Relaxed structures: I4/mmm Ca4As2O(101) on R-3c Al2O3(01-12)

2 cells of Ca4As2O(101) on 3 of Al2O3(01-12), with [010] along [2-1-10]; the film is strained by +4.8% and −4.2% in the plane and +0.6% along its normal. The learned potential PET-MAD placed the film on the substrate, for up to three pairs of terminations. DFT then relaxed up to 6 Å on each side of the interface, with the rest of the substrate held and the rest of the film rigid, and the same atoms of each slab alone.

The interface (60 Al, 24 As, 48 Ca and 102 O atoms), relaxed in r2SCAN+rVV10:
234
Lattice="4.7491 0 0 0 15.3436 0 0 0 56" pbc="T T F"
O 3.141 1.017 6.889
O 3.983 3.575 6.891
O 3.141 6.132 6.889
O 3.983 8.689 6.891
O 3.141 11.246 6.889
O 3.983 13.803 6.891
Al 4.614 0.123 7.298
Al 2.51 2.68 7.298
Al 4.614 5.237 7.298
Al 2.51 7.795 7.298
Al 4.614 10.352 7.298
Al 2.51 12.909 7.298
O 0.93 1.597 7.804
O 1.445 4.154 7.804
O 0.93 6.712 7.804
O 1.445 9.268 7.804
O 0.93 11.826 7.804
O 1.445 14.383 7.804
Al 2.357 0.474 8.579
Al 0.019 3.032 8.58
Al 2.357 5.589 8.579
Al 0.019 8.146 8.58
Al 2.357 10.703 8.579
Al 0.019 13.261 8.58
O 3.11 2.291 9.028
O 4.014 4.849 9.029
O 3.11 7.406 9.028
O 4.014 9.964 9.029
O 3.11 12.521 9.028
O 4.014 15.078 9.029
O 1.638 0.562 10.305
O 0.736 3.118 10.306
O 1.638 5.676 10.305
O 0.736 8.232 10.306
O 1.638 10.791 10.305
O 0.736 13.347 10.306
Al 2.376 2.348 10.691
Al 4.748 4.905 10.692
Al 2.376 7.463 10.691
Al 4.748 10.02 10.692
Al 2.376 12.577 10.691
Al 4.748 15.134 10.692
O 3.829 1.233 11.399
O 3.295 3.791 11.399
O 3.829 6.348 11.399
O 3.295 8.905 11.399
O 3.829 11.462 11.399
O 3.295 14.02 11.399
Al 2.375 0.119 12.107
Al 0 2.676 12.107
Al 2.375 5.233 12.107
Al 0 7.79 12.107
Al 2.375 10.348 12.107
Al 0 12.905 12.107
O 1.647 1.909 12.462
O 0.727 4.466 12.462
O 1.647 7.023 12.462
O 0.727 9.58 12.462
O 1.647 12.138 12.462
O 0.727 14.695 12.462
O 3.102 0.206 13.807
O 4.022 2.763 13.807
O 3.102 5.32 13.807
O 4.022 7.878 13.807
O 3.102 10.435 13.807
O 4.022 12.992 13.807
Al 2.375 1.996 14.163
Al 0 4.553 14.163
Al 2.375 7.11 14.163
Al 0 9.668 14.163
Al 2.375 12.225 14.163
Al 0 14.782 14.163
O 0.92 0.881 14.871
O 1.454 3.438 14.871
O 0.92 5.996 14.871
O 1.454 8.553 14.871
O 0.92 11.11 14.871
O 1.454 13.667 14.871
Al 0 2.323 15.579
Al 2.375 4.881 15.579
Al 0 7.438 15.579
Al 2.375 9.995 15.579
Al 0 12.552 15.579
Al 2.375 15.11 15.579
O 3.102 1.556 15.934
O 4.022 4.114 15.934
O 3.102 6.671 15.934
O 4.022 9.228 15.934
O 3.102 11.785 15.934
O 4.022 14.343 15.934
O 0.727 2.411 17.279
O 1.647 4.968 17.279
O 0.727 7.525 17.279
O 1.647 10.082 17.279
O 0.727 12.64 17.279
O 1.647 15.197 17.279
Al 2.375 1.643 17.635
Al 0 4.201 17.635
Al 2.375 6.758 17.635
Al 0 9.315 17.635
Al 2.375 11.873 17.635
Al 0 14.43 17.635
O 3.824 0.523 18.329
O 3.291 3.087 18.325
O 3.831 5.644 18.339
O 3.299 8.195 18.329
O 3.833 10.759 18.325
O 3.293 13.316 18.34
Al 4.746 1.967 19.017
Al 2.377 9.639 19.017
Al 2.377 4.53 19.057
Al 0.007 7.077 19.058
Al 4.747 12.202 19.057
Al 2.368 14.749 19.058
O 1.631 1.196 19.412
O 0.728 3.765 19.423
O 0.743 8.867 19.412
O 1.647 11.437 19.423
O 1.648 6.31 19.455
O 0.727 13.982 19.455
O 4.005 2.012 20.665
O 3.097 4.585 20.733
O 3.119 9.683 20.665
O 4.027 12.257 20.733
O 4.036 7.172 20.751
O 3.087 14.844 20.752
Al 2.363 1.296 21.099
Al 0.005 3.882 21.127
Al 0.011 8.968 21.099
Al 2.37 11.554 21.127
Al 2.409 6.331 21.194
Al 4.714 14.003 21.195
O 0.929 10.363 21.85
O 0.91 0.147 21.934
O 1.445 2.691 21.85
O 1.464 7.818 21.933
O 0.941 5.28 21.989
O 1.433 12.951 21.989
Al 4.655 1.624 22.331
Al 2.468 9.295 22.331
Al 4.675 6.838 22.535
Al 2.447 14.51 22.537
Al 2.423 4.158 22.656
Al 4.7 11.83 22.656
O 4.036 3.276 22.776
O 3.087 10.948 22.776
O 3.133 0.848 22.892
O 3.241 5.858 22.863
O 3.991 8.52 22.891
O 3.882 13.53 22.864
O 2.066 3.932 24.393
O 0.308 11.602 24.393
Ca 4.65 4.506 24.506
Ca 2.472 12.177 24.505
Ca 2.522 1.808 25.111
Ca 4.602 9.479 25.112
As 0.072 6.871 26.079
As 2.3 14.543 26.075
Ca 2.322 4.989 26.425
Ca 0.051 12.66 26.424
As 4.662 2.919 26.995
As 2.461 10.591 26.996
Ca 0.013 0.224 27.958
Ca 2.361 7.895 27.959
O 2.367 5.418 28.649
O 0.007 13.091 28.648
Ca 4.738 5.441 28.652
Ca 2.385 13.114 28.651
Ca 2.373 3.056 29.362
Ca 4.748 10.728 29.362
As 2.376 0.325 30.253
As 0.001 7.997 30.253
Ca 2.374 6.062 30.814
Ca 4.749 13.734 30.814
As 0 4.128 31.377
As 2.375 11.8 31.377
Ca 0.003 1.394 32.266
Ca 2.378 9.065 32.266
Ca 0 6.675 33.001
O 2.375 6.675 33
O 0 14.347 33
Ca 2.374 14.347 33.001
Ca 2.373 4.285 33.733
Ca 4.748 11.956 33.733
As 2.376 1.553 34.624
As 0.001 9.225 34.624
Ca 2.374 7.29 35.185
Ca 4.749 14.962 35.185
As 0 5.356 35.748
As 2.375 13.028 35.748
Ca 0.003 2.622 36.637
Ca 2.378 10.294 36.637
O 0 0.232 37.371
Ca 2.374 0.232 37.372
Ca 0 7.903 37.372
O 2.375 7.903 37.371
Ca 2.373 5.513 38.104
Ca 4.748 13.185 38.104
As 2.376 2.781 38.995
As 0.001 10.453 38.995
Ca 4.749 0.847 39.556
Ca 2.374 8.519 39.556
As 0 6.585 40.119
As 2.375 14.256 40.119
Ca 0.003 3.85 41.008
Ca 2.378 11.522 41.008
O 0 1.46 41.742
Ca 2.374 1.46 41.743
Ca 0 9.132 41.743
O 2.375 9.132 41.742
Ca 2.373 6.741 42.475
Ca 4.748 14.413 42.475
As 2.376 4.01 43.366
As 0.001 11.681 43.366
Ca 4.749 2.075 43.927
Ca 2.374 9.747 43.927
As 2.374 0.098 44.434
As 4.748 7.77 44.434
Ca 0.008 5.02 45.406
Ca 2.382 12.691 45.406
O 0 2.685 46.129
Ca 2.377 2.673 46.09
Ca 0.002 10.344 46.09
O 2.375 10.356 46.129
Ca 4.747 0.211 46.67
Ca 2.373 7.883 46.67
As 2.363 5.145 47.815
As 4.738 12.817 47.815
Ca 0.004 2.946 48.433
Ca 2.379 10.617 48.433
As 2.376 1.247 48.552
As 0.001 8.919 48.552
Ca 4.738 6.318 49.137
Ca 2.363 13.99 49.137

The strained slab of I4/mmm Ca4As2O(101) alone (24 As, 48 Ca and 12 O atoms), relaxed in r2SCAN+rVV10:
84
Lattice="4.7491 0 0 0 15.3436 0 0 0 38.4" pbc="T T F"
Ca 0.001 4.288 6.814
Ca 2.376 11.959 6.814
O 2.375 3.823 6.888
O 0 11.494 6.888
Ca 2.376 1.89 7.987
Ca 0.002 9.561 7.987
As 0.001 6.773 8.451
As 2.376 14.444 8.451
Ca 2.375 5.052 8.799
Ca 0.001 12.723 8.799
As 0.001 2.9 9.52
As 2.376 10.572 9.52
Ca 0.002 0.167 10.458
Ca 2.377 7.839 10.458
Ca 0.002 5.437 11.094
O 2.376 5.439 11.099
O 0.002 13.111 11.099
Ca 2.376 13.109 11.094
Ca 2.376 3.063 11.826
Ca 0.001 10.735 11.826
As 2.378 0.331 12.717
As 0.004 8.003 12.717
Ca 2.377 6.069 13.278
Ca 0.002 13.741 13.278
As 0.003 4.135 13.841
As 2.377 11.806 13.841
Ca 0.006 1.4 14.73
Ca 2.38 9.072 14.73
Ca 0.002 6.682 15.465
O 2.377 6.682 15.464
O 0.003 14.353 15.464
Ca 2.377 14.354 15.465
Ca 2.376 4.291 16.197
Ca 0.001 11.963 16.197
As 2.378 1.56 17.088
As 0.004 9.231 17.088
Ca 2.377 7.297 17.648
Ca 0.002 14.969 17.648
As 0.003 5.363 18.212
As 2.377 13.035 18.212
Ca 0.006 2.628 19.101
Ca 2.38 10.3 19.101
O 0.003 0.238 19.835
Ca 2.377 0.238 19.836
Ca 0.002 7.91 19.836
O 2.377 7.91 19.835
Ca 2.376 5.519 20.568
Ca 0.001 13.191 20.568
As 2.378 2.788 21.459
As 0.004 10.46 21.459
Ca 0.002 0.853 22.02
Ca 2.377 8.525 22.02
As 0.003 6.591 22.583
As 2.377 14.263 22.583
Ca 0.006 3.857 23.472
Ca 2.38 11.528 23.472
O 0.003 1.466 24.206
Ca 2.377 1.466 24.207
Ca 0.002 9.138 24.207
O 2.377 9.138 24.206
Ca 2.376 6.748 24.939
Ca 0.001 14.419 24.939
As 2.378 4.016 25.829
As 0.004 11.688 25.829
Ca 0.002 2.082 26.39
Ca 2.377 9.753 26.39
As 2.376 0.104 26.898
As 0.002 7.776 26.898
Ca 0.01 5.026 27.869
Ca 2.385 12.698 27.869
O 0.003 2.691 28.593
Ca 2.379 2.679 28.554
Ca 0.004 10.351 28.554
O 2.377 10.363 28.593
Ca 0.001 0.218 29.134
Ca 2.375 7.889 29.134
As 2.366 5.151 30.279
As 4.74 12.823 30.279
Ca 0.006 2.952 30.897
Ca 2.381 10.624 30.897
As 2.378 1.254 31.015
As 0.004 8.926 31.015
Ca 4.74 6.325 31.601
Ca 2.366 13.997 31.601

The interface (60 Al, 24 As, 48 Ca and 102 O atoms), relaxed in r2SCAN+rVV10:
234
Lattice="4.7491 0 0 0 15.3436 0 0 0 56" pbc="T T F"
O 3.141 1.017 6.69
O 3.983 3.575 6.692
O 3.141 6.132 6.69
O 3.983 8.689 6.692
O 3.141 11.246 6.69
O 3.983 13.803 6.692
Al 4.614 0.123 7.099
Al 2.51 2.68 7.099
Al 4.614 5.237 7.099
Al 2.51 7.795 7.099
Al 4.614 10.352 7.099
Al 2.51 12.909 7.099
O 0.93 1.597 7.605
O 1.445 4.154 7.605
O 0.93 6.712 7.605
O 1.445 9.268 7.605
O 0.93 11.826 7.605
O 1.445 14.383 7.605
Al 2.357 0.474 8.38
Al 0.019 3.032 8.381
Al 2.357 5.589 8.38
Al 0.019 8.146 8.381
Al 2.357 10.703 8.38
Al 0.019 13.261 8.381
O 3.11 2.291 8.829
O 4.014 4.849 8.83
O 3.11 7.406 8.829
O 4.014 9.964 8.83
O 3.11 12.521 8.829
O 4.014 15.078 8.83
O 1.638 0.562 10.106
O 0.736 3.118 10.106
O 1.638 5.676 10.106
O 0.736 8.232 10.106
O 1.638 10.791 10.106
O 0.736 13.347 10.106
Al 2.376 2.348 10.492
Al 4.748 4.905 10.493
Al 2.376 7.463 10.492
Al 4.748 10.02 10.493
Al 2.376 12.577 10.492
Al 4.748 15.134 10.493
O 3.829 1.233 11.2
O 3.295 3.791 11.2
O 3.829 6.348 11.2
O 3.295 8.905 11.2
O 3.829 11.462 11.2
O 3.295 14.02 11.2
Al 2.375 0.119 11.908
Al 0 2.676 11.908
Al 2.375 5.233 11.908
Al 0 7.79 11.908
Al 2.375 10.348 11.908
Al 0 12.905 11.908
O 1.647 1.909 12.263
O 0.727 4.466 12.263
O 1.647 7.023 12.263
O 0.727 9.58 12.263
O 1.647 12.138 12.263
O 0.727 14.695 12.263
O 3.102 0.206 13.608
O 4.022 2.763 13.608
O 3.102 5.32 13.608
O 4.022 7.878 13.608
O 3.102 10.435 13.608
O 4.022 12.992 13.608
Al 2.375 1.996 13.963
Al 0 4.553 13.963
Al 2.375 7.11 13.963
Al 0 9.668 13.963
Al 2.375 12.225 13.963
Al 0 14.782 13.963
O 0.92 0.881 14.671
O 1.454 3.438 14.671
O 0.92 5.996 14.671
O 1.454 8.553 14.671
O 0.92 11.11 14.671
O 1.454 13.667 14.671
Al 0 2.323 15.379
Al 2.375 4.881 15.379
Al 0 7.438 15.379
Al 2.375 9.995 15.379
Al 0 12.552 15.379
Al 2.375 15.11 15.379
O 3.102 1.556 15.735
O 4.022 4.114 15.735
O 3.102 6.671 15.735
O 4.022 9.228 15.735
O 3.102 11.785 15.735
O 4.022 14.343 15.735
O 0.727 2.411 17.08
O 1.647 4.968 17.08
O 0.727 7.525 17.08
O 1.647 10.082 17.08
O 0.727 12.64 17.08
O 1.647 15.197 17.08
Al 2.375 1.643 17.435
Al 0 4.201 17.435
Al 2.375 6.758 17.435
Al 0 9.315 17.435
Al 2.375 11.873 17.435
Al 0 14.43 17.435
O 3.827 0.525 18.128
O 3.294 3.086 18.127
O 3.832 5.645 18.127
O 3.296 8.196 18.127
O 3.83 10.758 18.127
O 3.291 13.317 18.127
Al 2.374 4.522 18.836
Al 0.009 7.092 18.828
Al 0.001 12.193 18.836
Al 2.365 14.764 18.828
Al 4.741 1.957 18.86
Al 2.383 9.629 18.86
O 1.639 1.197 19.238
O 0.737 3.75 19.234
O 1.646 6.315 19.233
O 0.736 8.868 19.237
O 1.638 11.422 19.234
O 0.729 13.987 19.233
O 4.004 2.028 20.525
O 3.122 4.6 20.501
O 4.032 7.149 20.494
O 3.119 9.7 20.525
O 4.002 12.271 20.501
O 3.091 14.821 20.494
Al 4.746 3.729 20.947
Al 2.404 6.419 20.927
Al 2.377 11.401 20.947
Al 4.72 14.091 20.927
Al 2.373 1.323 20.971
Al 0.002 8.995 20.971
O 0.89 0.13 21.729
O 1.438 2.726 21.728
O 0.962 5.244 21.742
O 1.484 7.803 21.729
O 0.936 10.398 21.728
O 1.412 12.916 21.742
Al 4.705 6.75 22.137
Al 2.419 14.422 22.137
Al 2.462 4.2 22.183
Al 4.662 11.872 22.183
O 3.934 3.33 22.635
O 3.19 11.001 22.635
O 3.071 0.705 22.698
Al 4.678 1.589 22.655
O 3.263 5.834 22.669
O 4.054 8.377 22.698
Al 2.446 9.26 22.655
O 3.862 13.507 22.67
Ca 4.458 4.464 24.533
Ca 2.667 12.135 24.534
Ca 2.739 0.167 25.135
As 0.386 1.82 25.098
Ca 4.385 7.839 25.135
As 1.989 9.492 25.097
As 0.268 13.244 25.949
As 2.108 5.572 25.95
Ca 2.357 2.873 27.068
Ca 0.019 10.545 27.068
O 2.514 0.425 27.533
O 4.61 8.097 27.533
Ca 0.115 0.375 27.563
Ca 2.26 8.046 27.563
Ca 4.669 5.733 28.233
Ca 2.456 13.405 28.233
As 0.017 2.973 29.211
As 2.358 10.645 29.21
Ca 2.375 0.999 29.743
Ca 0 8.671 29.743
As 2.375 6.737 30.307
As 0 14.409 30.307
Ca 2.378 4.002 31.195
Ca 0.004 11.674 31.195
Ca 0 1.612 31.93
O 2.375 1.612 31.929
O 0.001 9.284 31.929
Ca 2.375 9.284 31.93
Ca 4.748 6.894 32.663
Ca 2.374 14.565 32.663
As 0.002 4.162 33.553
As 2.376 11.834 33.553
Ca 2.375 2.228 34.114
Ca 0 9.899 34.114
As 0 0.293 34.678
As 2.375 7.965 34.678
Ca 2.378 5.231 35.566
Ca 0.004 12.902 35.566
Ca 0 2.841 36.301
O 2.375 2.84 36.3
O 0.001 10.512 36.3
Ca 2.375 10.512 36.301
Ca 2.374 0.45 37.034
Ca 4.748 8.122 37.034
As 0.002 5.39 37.924
As 2.376 13.062 37.924
Ca 2.375 3.456 38.485
Ca 0 11.127 38.485
As 0 1.522 39.048
As 2.375 9.193 39.048
Ca 2.378 6.459 39.937
Ca 0.004 14.131 39.937
Ca 0 4.069 40.672
O 2.375 4.069 40.671
O 0.001 11.74 40.671
Ca 2.375 11.741 40.672
Ca 2.374 1.678 41.405
Ca 4.748 9.35 41.405
As 0.002 6.618 42.295
As 2.376 14.29 42.295
Ca 2.375 4.684 42.856
Ca 0 12.356 42.856
As 0 2.75 43.419
As 2.375 10.422 43.419
Ca 0.004 0.015 44.308
Ca 2.378 7.687 44.308
Ca 0.001 5.329 45.024
O 2.376 5.321 45.024
O 0.002 12.993 45.024
Ca 2.376 13.001 45.024
Ca 2.378 2.919 45.67
Ca 0.003 10.59 45.67
As 2.374 0.177 46.615
As 4.748 7.849 46.615
Ca 2.375 5.695 47.32
Ca 0 13.367 47.32
As 4.747 3.978 47.659
As 2.373 11.65 47.659
Ca 0.002 1.174 48.152
Ca 2.376 8.846 48.152
O 2.37 6.912 49.245
O 4.744 14.583 49.245
Ca 4.748 6.434 49.335
Ca 2.374 14.106 49.335

The strained slab of I4/mmm Ca4As2O(101) alone (24 As, 48 Ca and 12 O atoms), relaxed in r2SCAN+rVV10:
84
Lattice="4.7491 0 0 0 15.3436 0 0 0 38.4" pbc="T T F"
Ca 0 4.382 6.8
Ca 2.369 12.055 6.8
As 4.747 1.781 7.384
As 2.368 9.453 7.383
Ca 2.374 0.088 7.505
Ca 4.746 7.757 7.504
As 2.373 5.555 8.121
As 4.745 13.227 8.125
Ca 2.377 2.82 9.273
Ca 4.748 10.488 9.271
O 2.373 0.347 9.806
Ca 0 0.354 9.845
Ca 2.374 8.025 9.844
O 4.748 8.015 9.807
Ca 0.004 5.68 10.532
Ca 2.373 13.349 10.529
As 4.748 2.932 11.504
As 2.372 10.603 11.504
Ca 2.373 0.954 12.009
Ca 4.747 8.626 12.009
As 2.373 6.692 12.572
As 4.748 14.364 12.572
Ca 2.376 3.957 13.461
Ca 0.002 11.629 13.461
O 2.373 1.567 14.195
Ca 4.748 1.567 14.196
Ca 2.373 9.239 14.196
O 4.748 9.239 14.195
Ca 4.747 6.848 14.929
Ca 2.372 14.52 14.929
As 0 4.117 15.819
As 2.374 11.789 15.819
Ca 2.373 2.182 16.38
Ca 4.747 9.854 16.38
As 4.748 0.248 16.944
As 2.373 7.92 16.944
Ca 2.376 5.186 17.832
Ca 0.002 12.857 17.832
O 2.373 2.795 18.566
Ca 4.748 2.795 18.567
Ca 2.373 10.467 18.567
O 4.748 10.467 18.566
Ca 2.372 0.405 19.3
Ca 4.747 8.077 19.3
As 0 5.345 20.19
As 2.374 13.017 20.19
Ca 2.373 3.411 20.751
Ca 4.747 11.082 20.751
As 4.748 1.477 21.314
As 2.373 9.148 21.314
Ca 2.376 6.414 22.203
Ca 0.002 14.086 22.203
O 2.373 4.024 22.937
Ca 4.748 4.024 22.938
Ca 2.373 11.695 22.938
O 4.748 11.695 22.937
Ca 2.372 1.633 23.671
Ca 4.747 9.305 23.671
As 0 6.573 24.561
As 2.374 14.245 24.561
Ca 2.373 4.639 25.122
Ca 4.747 12.311 25.122
As 4.748 2.705 25.685
As 2.373 10.377 25.685
Ca 2.376 7.642 26.574
Ca 0.002 15.314 26.574
Ca 0 5.284 27.29
O 2.374 5.276 27.29
O 0 12.948 27.29
Ca 2.374 12.956 27.29
Ca 2.376 2.874 27.936
Ca 0.002 10.545 27.936
As 2.372 0.132 28.881
As 4.747 7.804 28.881
Ca 2.373 5.65 29.586
Ca 4.747 13.322 29.586
As 4.745 3.933 29.925
As 2.371 11.605 29.925
Ca 0 1.129 30.418
Ca 2.374 8.801 30.418
O 2.368 6.867 31.511
O 4.742 14.538 31.511
Ca 4.747 6.389 31.601
Ca 2.372 14.061 31.601
